Relaxed surfaces of FeRu4Si5 (R-3m)

Miller indices refer to the conventional cell with roughly a = 4.1 Å, c = 24.9 Å. A slab's termination, or an adsorbate's site, needn't be the most stable one. Unless it was free, the lattice is the bulk crystal's, which may come from another functional.

A (1 0 -1 10) slab (4 Fe, 16 Ru and 20 Si atoms), relaxed in RPBE:
40
Lattice="4.1272 0 0 0 14.6086 0 0 0 20.7327" pbc="T T F"
Si 0 10.262 7.144
Si 0 1.725 7.221
Ru 2.064 11.771 7.224
Si 0 13.279 7.179
Ru 2.064 0.19 7.306
Si 0 4.346 7.333
Si 0 7.25 7.291
Ru 2.064 8.793 7.319
Ru 2.064 5.832 7.418
Fe 2.064 3.025 7.516
Si 2.064 10.238 9.249
Si 2.064 13.199 9.182
Si 2.064 1.527 9.32
Si 2.064 7.323 9.327
Ru 0 11.618 9.256
Si 2.064 4.452 9.383
Fe 0 5.801 9.433
Ru 0 8.698 9.371
Ru 0 14.569 9.369
Ru 0 2.908 9.497
Ru 2.064 11.802 11.236
Fe 2.064 8.908 11.3
Ru 2.064 0.141 11.364
Ru 2.064 6.012 11.362
Si 0 7.386 11.406
Si 0 10.258 11.35
Si 0 13.182 11.413
Ru 2.064 3.091 11.476
Si 0 4.471 11.484
Si 0 1.51 11.55
Fe 0 11.684 13.217
Ru 0 8.877 13.314
Ru 0 5.916 13.414
Si 2.064 7.459 13.442
Si 2.064 10.363 13.4
Ru 0 14.52 13.427
Ru 0 2.938 13.509
Si 2.064 12.984 13.512
Si 2.064 1.43 13.554
Si 2.064 4.447 13.589

A (1 0 -1 10) slab with H added as an adsorbate (8 Fe, 1 H, 32 Ru and 40 Si atoms), relaxed in RPBE with the first 40 atoms held:
81
Lattice="8.2544 0 0 0 14.6086 0 0 0 20.7327" pbc="T T F"
Si 0 10.262 5.894
Si 4.127 10.262 5.894
Si 0 13.279 5.929
Si 4.127 13.279 5.929
Si 0 1.725 5.971
Si 4.127 1.725 5.971
Si 0 7.25 6.041
Si 4.127 7.25 6.041
Ru 2.064 11.771 5.974
Ru 6.191 11.771 5.974
Ru 2.064 0.19 6.056
Ru 6.191 0.19 6.056
Si 0 4.346 6.083
Si 4.127 4.346 6.083
Ru 2.064 8.793 6.069
Ru 6.191 8.793 6.069
Ru 2.064 5.832 6.168
Ru 6.191 5.832 6.168
Fe 2.064 3.025 6.266
Fe 6.191 3.025 6.266
Si 2.064 13.199 7.932
Si 6.191 13.199 7.932
Si 2.064 10.238 7.999
Si 6.191 10.238 7.999
Ru 0 11.618 8.006
Ru 4.127 11.618 8.006
Si 2.064 1.527 8.07
Si 6.191 1.527 8.07
Si 2.064 4.452 8.133
Si 6.191 4.452 8.133
Si 2.064 7.323 8.077
Si 6.191 7.323 8.077
Ru 0 8.698 8.121
Ru 4.127 8.698 8.121
Ru 0 14.569 8.119
Ru 4.127 14.569 8.119
Ru 0 2.908 8.247
Ru 4.127 2.908 8.247
Fe 0 5.801 8.183
Fe 4.127 5.801 8.183
Ru 2.064 11.8 9.987
Ru 6.19 11.8 9.987
Ru 2.065 0.135 10.119
Ru 6.189 0.135 10.119
Ru 2.065 6.011 10.11
Ru 6.189 6.011 10.11
Fe 2.063 8.907 10.054
Fe 6.191 8.907 10.054
Si 0 10.256 10.101
Si 4.127 10.256 10.1
Ru 2.033 3.088 10.226
Ru 6.221 3.088 10.226
Si 0 4.507 10.222
Si 4.127 4.468 10.233
Si 0 7.389 10.16
Si 4.127 7.386 10.158
Si 0 13.181 10.166
Si 4.127 13.187 10.168
Si 0 1.498 10.307
Si 4.127 1.509 10.291
Fe 0 11.683 11.969
Fe 4.127 11.688 11.966
Ru 0 8.878 12.067
Ru 4.127 8.878 12.066
Si 2.059 10.363 12.141
Si 6.195 10.363 12.141
Ru 4.127 2.947 12.228
Ru 0 5.923 12.166
Ru 4.127 5.903 12.167
Si 2.074 7.447 12.188
Si 6.181 7.447 12.188
Ru 0 14.52 12.176
Ru 4.127 14.541 12.187
Si 2.066 1.465 12.306
Si 6.188 1.465 12.306
Ru 0 2.951 12.323
Si 2.069 12.993 12.253
Si 6.185 12.993 12.253
Si 2.056 4.412 12.375
Si 6.198 4.412 12.375
H 0 2.835 13.956

A (1 0 -1 10) slab with H added as an adsorbate (8 Fe, 1 H, 32 Ru and 40 Si atoms), relaxed in RPBE with the first 40 atoms held:
81
Lattice="8.2544 0 0 0 14.6086 0 0 0 20.7327" pbc="T T F"
Si 0 10.262 5.894
Si 4.127 10.262 5.894
Si 0 13.279 5.929
Si 4.127 13.279 5.929
Si 0 1.725 5.971
Si 4.127 1.725 5.971
Si 0 7.25 6.041
Si 4.127 7.25 6.041
Ru 2.064 11.771 5.974
Ru 6.191 11.771 5.974
Ru 2.064 0.19 6.056
Ru 6.191 0.19 6.056
Si 0 4.346 6.083
Si 4.127 4.346 6.083
Ru 2.064 8.793 6.069
Ru 6.191 8.793 6.069
Ru 2.064 5.832 6.168
Ru 6.191 5.832 6.168
Fe 2.064 3.025 6.266
Fe 6.191 3.025 6.266
Si 2.064 13.199 7.932
Si 6.191 13.199 7.932
Si 2.064 10.238 7.999
Si 6.191 10.238 7.999
Ru 0 11.618 8.006
Ru 4.127 11.618 8.006
Si 2.064 1.527 8.07
Si 6.191 1.527 8.07
Si 2.064 4.452 8.133
Si 6.191 4.452 8.133
Si 2.064 7.323 8.077
Si 6.191 7.323 8.077
Ru 0 8.698 8.121
Ru 4.127 8.698 8.121
Ru 0 14.569 8.119
Ru 4.127 14.569 8.119
Ru 0 2.908 8.247
Ru 4.127 2.908 8.247
Fe 0 5.801 8.183
Fe 4.127 5.801 8.183
Ru 2.034 11.805 9.998
Ru 6.22 11.805 9.997
Ru 2.066 0.143 10.119
Ru 6.189 0.143 10.118
Ru 2.065 6.012 10.111
Ru 6.19 6.012 10.11
Fe 2.066 8.91 10.053
Fe 6.189 8.91 10.053
Si -0.001 10.238 10.098
Si 4.128 10.258 10.096
Ru 2.063 3.092 10.228
Ru 6.191 3.092 10.228
Si 0 4.473 10.232
Si 4.127 4.472 10.231
Si 0 7.379 10.151
Si 4.127 7.387 10.155
Si 0 13.218 10.171
Si 4.127 13.184 10.16
Si 0 1.521 10.302
Si 4.127 1.516 10.303
Fe 4.127 11.688 11.949
Fe 0 11.687 12.012
Ru 0 8.855 12.058
Ru 4.128 8.878 12.068
Si 2.07 10.362 12.118
Si 6.184 10.363 12.119
Ru 0 5.912 12.165
Ru 4.127 5.914 12.163
Si 2.069 7.445 12.189
Si 6.185 7.445 12.189
Si 2.068 12.988 12.247
Si 6.188 12.99 12.248
Ru 4.129 14.523 12.18
Ru 0 14.553 12.179
Si 2.071 1.449 12.302
Si 6.184 1.448 12.303
Ru -0.001 2.949 12.263
Ru 4.127 2.946 12.261
Si 2.058 4.45 12.343
Si 6.196 4.45 12.343
H 0.008 11.606 13.536

A (1 0 -1 10) slab with CH3 added as an adsorbate (1 C, 8 Fe, 3 H, 32 Ru and 40 Si atoms), relaxed in RPBE with the first 40 atoms held:
84
Lattice="8.2544 0 0 0 14.6086 0 0 0 20.7327" pbc="T T F"
Si 0 10.262 5.894
Si 4.127 10.262 5.894
Si 0 13.279 5.929
Si 4.127 13.279 5.929
Si 0 1.725 5.971
Si 4.127 1.725 5.971
Si 0 7.25 6.041
Si 4.127 7.25 6.041
Ru 2.064 11.771 5.974
Ru 6.191 11.771 5.974
Ru 2.064 0.19 6.056
Ru 6.191 0.19 6.056
Si 0 4.346 6.083
Si 4.127 4.346 6.083
Ru 2.064 8.793 6.069
Ru 6.191 8.793 6.069
Ru 2.064 5.832 6.168
Ru 6.191 5.832 6.168
Fe 2.064 3.025 6.266
Fe 6.191 3.025 6.266
Si 2.064 13.199 7.932
Si 6.191 13.199 7.932
Si 2.064 10.238 7.999
Si 6.191 10.238 7.999
Ru 0 11.618 8.006
Ru 4.127 11.618 8.006
Si 2.064 1.527 8.07
Si 6.191 1.527 8.07
Si 2.064 4.452 8.133
Si 6.191 4.452 8.133
Si 2.064 7.323 8.077
Si 6.191 7.323 8.077
Ru 0 8.698 8.121
Ru 4.127 8.698 8.121
Ru 0 14.569 8.119
Ru 4.127 14.569 8.119
Ru 0 2.908 8.247
Ru 4.127 2.908 8.247
Fe 0 5.801 8.183
Fe 4.127 5.801 8.183
Fe 2.064 8.906 10.049
Ru 2.065 11.801 9.986
Ru 6.19 11.802 9.985
Ru 2.061 0.137 10.116
Ru 6.193 0.14 10.115
Ru 2.065 6.009 10.113
Ru 6.191 6.009 10.111
Fe 6.19 8.907 10.051
Si 0.001 10.259 10.098
Si 4.126 10.258 10.098
Ru 2.026 3.086 10.231
Ru 6.224 3.088 10.233
Si -0.001 4.495 10.243
Si 4.126 4.469 10.231
Si 0 7.389 10.156
Si 4.128 7.387 10.156
Si 4.128 13.186 10.166
Si 8.254 13.18 10.163
Si 0.001 1.514 10.336
Si 4.125 1.505 10.288
Fe 0 11.681 11.968
Fe 4.128 11.685 11.965
Ru 0.001 8.883 12.063
Ru 4.126 8.881 12.064
Si 2.062 10.365 12.146
Si 6.193 10.363 12.146
Ru 4.126 2.948 12.223
Ru -0.001 5.94 12.169
Ru 4.13 5.916 12.165
Si 2.071 7.458 12.193
Si 6.184 7.465 12.187
Ru -0.001 14.506 12.176
Ru 4.128 14.532 12.181
Si 2.073 1.45 12.282
Si 6.182 1.457 12.283
Si 2.066 4.449 12.335
Si 6.19 4.437 12.344
Si 2.069 12.987 12.257
Si 6.187 12.982 12.258
Ru 0 2.954 12.38
C 8.181 2.822 14.591
H 0.272 1.838 14.927
H 7.156 2.98 14.945
H 0.575 3.599 15.012

A (1 0 -1 10) slab with CH3 added as an adsorbate (1 C, 8 Fe, 3 H, 32 Ru and 40 Si atoms), relaxed in RPBE with the first 40 atoms held:
84
Lattice="8.2544 0 0 0 14.6086 0 0 0 20.7327" pbc="T T F"
Si 0 10.262 5.894
Si 4.127 10.262 5.894
Si 0 13.279 5.929
Si 4.127 13.279 5.929
Si 0 1.725 5.971
Si 4.127 1.725 5.971
Si 0 7.25 6.041
Si 4.127 7.25 6.041
Ru 2.064 11.771 5.974
Ru 6.191 11.771 5.974
Ru 2.064 0.19 6.056
Ru 6.191 0.19 6.056
Si 0 4.346 6.083
Si 4.127 4.346 6.083
Ru 2.064 8.793 6.069
Ru 6.191 8.793 6.069
Ru 2.064 5.832 6.168
Ru 6.191 5.832 6.168
Fe 2.064 3.025 6.266
Fe 6.191 3.025 6.266
Si 2.064 13.199 7.932
Si 6.191 13.199 7.932
Si 2.064 10.238 7.999
Si 6.191 10.238 7.999
Ru 0 11.618 8.006
Ru 4.127 11.618 8.006
Si 2.064 1.527 8.07
Si 6.191 1.527 8.07
Si 2.064 4.452 8.133
Si 6.191 4.452 8.133
Si 2.064 7.323 8.077
Si 6.191 7.323 8.077
Ru 0 8.698 8.121
Ru 4.127 8.698 8.121
Ru 0 14.569 8.119
Ru 4.127 14.569 8.119
Ru 0 2.908 8.247
Ru 4.127 2.908 8.247
Fe 0 5.801 8.183
Fe 4.127 5.801 8.183
Fe 2.063 8.91 10.049
Fe 6.191 8.91 10.049
Ru 2.024 11.802 10.002
Ru 6.228 11.803 9.999
Ru 2.064 0.139 10.118
Ru 6.19 0.139 10.121
Ru 2.065 6.01 10.109
Ru 6.19 6.011 10.109
Si 0 7.377 10.146
Si 0 10.255 10.12
Si 4.126 10.252 10.093
Ru 2.064 3.09 10.226
Ru 6.191 3.09 10.225
Si 0 4.473 10.23
Si 4.127 4.471 10.231
Si 4.126 7.382 10.15
Si 0 13.21 10.197
Si 4.126 13.187 10.157
Si 0 1.524 10.298
Si 4.127 1.517 10.3
Fe 4.132 11.69 11.938
Ru 0.001 8.843 12.056
Ru 4.124 8.867 12.062
Si 6.172 10.343 12.087
Si 2.082 10.351 12.093
Fe 8.248 11.693 12.099
Ru 0 5.911 12.162
Ru 4.128 5.914 12.161
Si 2.067 7.435 12.198
Si 6.187 7.437 12.196
Si 2.082 13.008 12.222
Si 6.173 13.019 12.214
Ru 4.124 14.533 12.178
Ru 0.001 14.575 12.182
Si 2.069 1.46 12.306
Si 6.185 1.459 12.307
Ru 4.128 2.947 12.259
Ru 0 2.956 12.259
Si 2.059 4.45 12.345
Si 6.196 4.45 12.343
C 8.18 11.612 14.23
H 0.479 10.736 14.588
H 7.149 11.547 14.595
H 0.386 12.514 14.648
